Relaxed structures from a DFT study of the aqueous cleavage of the Nb-O bond of NbO(OH)2-ONbO(OH)2 (a cluster model of Nb2O5) by H2O2 (keeping its O-O bond); 3 further explicit waters

They can include metastable forms and fragments. Learned potentials proposed many of the starting structures.

The reactants' complex (12 H, 2 Nb and 12 O atoms, singlet), relaxed in B3LYP-D4 in a continuum of water:
26
pbc="F F F"
O -0.101 2.306 -3.151
Nb -0.27 1.814 -1.502
O -2.123 1.966 -0.961
O 0.837 2.923 -0.378
O 0.286 0.013 -1.364
Nb 0.241 -1.748 -0.524
O 1.762 -2.207 0.188
O -1.384 -2.664 0.094
O 0.36 -2.726 -2.196
O -3.445 -0.869 0.301
O -2.815 0.231 0.989
O 3.614 -0.299 1.023
O 1.546 1.338 1.83
O -0.212 -0.569 1.321
H -2.837 2.278 -1.541
H 1.405 3.644 -0.697
H -1.378 -3.178 0.918
H -0.361 -2.696 -2.846
H -2.708 -1.531 0.215
H -2.639 0.882 0.256
H 3.033 -1.04 0.737
H 4.15 -0.661 1.745
H 1.401 1.98 1.102
H 2.358 0.836 1.577
H -1.133 -0.212 1.327
H 0.415 0.188 1.536

The products' complex (12 H, 2 Nb and 12 O atoms, singlet), relaxed in B3LYP-D4 in a continuum of water:
26
pbc="F F F"
O -0.56 -2.25 -2.017
Nb -0.323 -0.538 -2.055
O -0.081 1.699 -1.541
O 1.046 -0.273 -3.387
O 1.252 -0.684 -0.53
Nb 0.384 1.563 2.268
O 0.639 2.631 3.622
O 0.547 -0.211 3.01
O 0.819 -2.484 1.402
O 1.172 2.463 0.635
O 2.001 1.322 1.078
O -1.598 -0.409 -0.196
O -1.446 1.608 1.544
O -1.857 0.129 -3.026
H -0.899 2.219 -1.583
H 1.594 -1 -3.72
H 0.671 -1.024 2.47
H 1.111 -1.406 0.14
H 0.014 -3.018 1.309
H 1.527 -3.118 1.604
H -1.598 0.387 0.408
H -1.551 -1.185 0.384
H -2.212 1.88 2.075
H 1.591 0.098 -0.008
H -2.65 -0.411 -3.167
H 0.407 2.01 -0.72

An intermediate (12 H, 2 Nb and 12 O atoms, singlet), relaxed in B3LYP-D4 in a continuum of water:
26
pbc="F F F"
O 2.832 -0.084 -1.158
Nb 1.693 -0.613 0.028
O 0.078 -1.404 1.662
O 1.018 -2.278 -0.765
O 0.027 0.413 -0.733
Nb -1.866 0.859 -0.02
O -2.606 1.565 -1.419
O -3.261 0.906 1.325
O 0.426 1.274 -3.192
O -1.711 -1.857 -1.198
O -2.104 -1.176 0.015
O 1.562 1.196 1.296
O -0.795 2.216 1.02
O 2.924 -1.244 1.392
H -0.075 -0.821 2.423
H 1.387 -2.566 -1.614
H -3.127 0.626 2.245
H 1.297 0.982 -3.505
H -0.748 -2.042 -1.051
H -0.205 0.876 -3.812
H 1.849 1.118 2.22
H 0.664 1.673 1.284
H -1.235 2.694 1.739
H 0.18 0.731 -1.675
H 2.6 -1.529 2.261
H -0.803 -1.515 1.231

An intermediate (12 H, 2 Nb and 12 O atoms, singlet), relaxed in B3LYP-D4 in a continuum of water:
26
pbc="F F F"
O 0.965 2.79 -0.951
Nb -0.107 1.566 -0.369
O -1.678 -0.126 0.167
O 0.868 -0.142 -1.267
O 0.795 0.971 1.273
Nb 1.206 -1.281 2.476
O 1.37 -2.766 3.371
O -0.786 -1.116 2.39
O -0.396 -0.722 -3.611
O 1.404 -1.856 0.527
O 2.67 -1.358 1.113
O -1.265 1.405 -2.259
O 2.011 -0.029 3.743
O -1.533 2.686 0.288
H -1.735 -0.84 -0.487
H 1.073 -0.884 -0.587
H -1.309 -1.813 2.815
H 0.057 -0.601 -4.461
H 0.524 -0.541 -2.101
H -0.975 -1.493 -3.726
H -2.231 1.437 -2.155
H -1.063 0.648 -2.874
H 2.294 0.875 3.538
H 1.592 1.487 1.477
H -2.34 2.271 0.636
H -1.409 -0.566 1.033

An intermediate (12 H, 2 Nb and 12 O atoms, singlet), relaxed in B3LYP-D4 in a continuum of water:
26
pbc="F F F"
O -1.221 -1.99 2.418
Nb -1.184 -1.882 0.689
O -2.946 -2.603 0.278
O -2.182 0.066 0.444
O 0.449 -0.543 0.533
Nb 1.222 0.969 -0.772
O 0.66 0.299 -2.283
O 1.863 2.708 -1.353
O 2.955 0.121 -0.514
O 0.759 2.358 2.295
O 1.894 1.803 1.603
O -1.174 -1.617 -1.716
O -0.453 1.895 0.021
O -0.053 -3.417 0.317
H -3.286 -2.573 -0.63
H -1.571 0.862 0.252
H 2.186 3.374 -0.726
H 3.469 0.181 0.306
H 0.086 2.32 1.553
H -2.931 0.107 -0.171
H -1.045 -2.425 -2.235
H -0.508 -0.967 -2.049
H -0.74 2.687 -0.459
H 1.046 -0.687 1.285
H 0.214 -3.613 -0.595
H 2.49 2.569 1.509

An intermediate (12 H, 2 Nb and 12 O atoms, singlet), relaxed in B3LYP-D4 in a continuum of water:
26
pbc="F F F"
O 2.031 1.469 -2.14
Nb 1.054 2.076 -0.823
O 2.07 1.966 0.83
O 0.603 3.887 -1.301
O -0.454 1.008 -0.636
Nb -1.589 -0.643 -0.739
O -1.428 -1.175 -2.379
O -2.326 -2.215 0.238
O -3.261 0.331 -0.792
O -2.156 -1.026 2.554
O -1.565 -0.007 1.723
O 1.043 -0.248 2.116
O 2.23 -1.301 -2.004
O 0.344 -1.605 -0.154
H 3.039 1.895 0.827
H -0.043 4.401 -0.787
H -1.989 -3.103 0.041
H -3.597 0.781 0
H -2.313 -1.729 1.861
H -0.599 -0.039 1.988
H 1.5 0.564 1.792
H 1.462 -0.501 2.952
H 1.954 -1.701 -2.843
H 2.212 -0.329 -2.165
H 1.062 -1.505 -0.847
H 0.718 -1.251 0.689
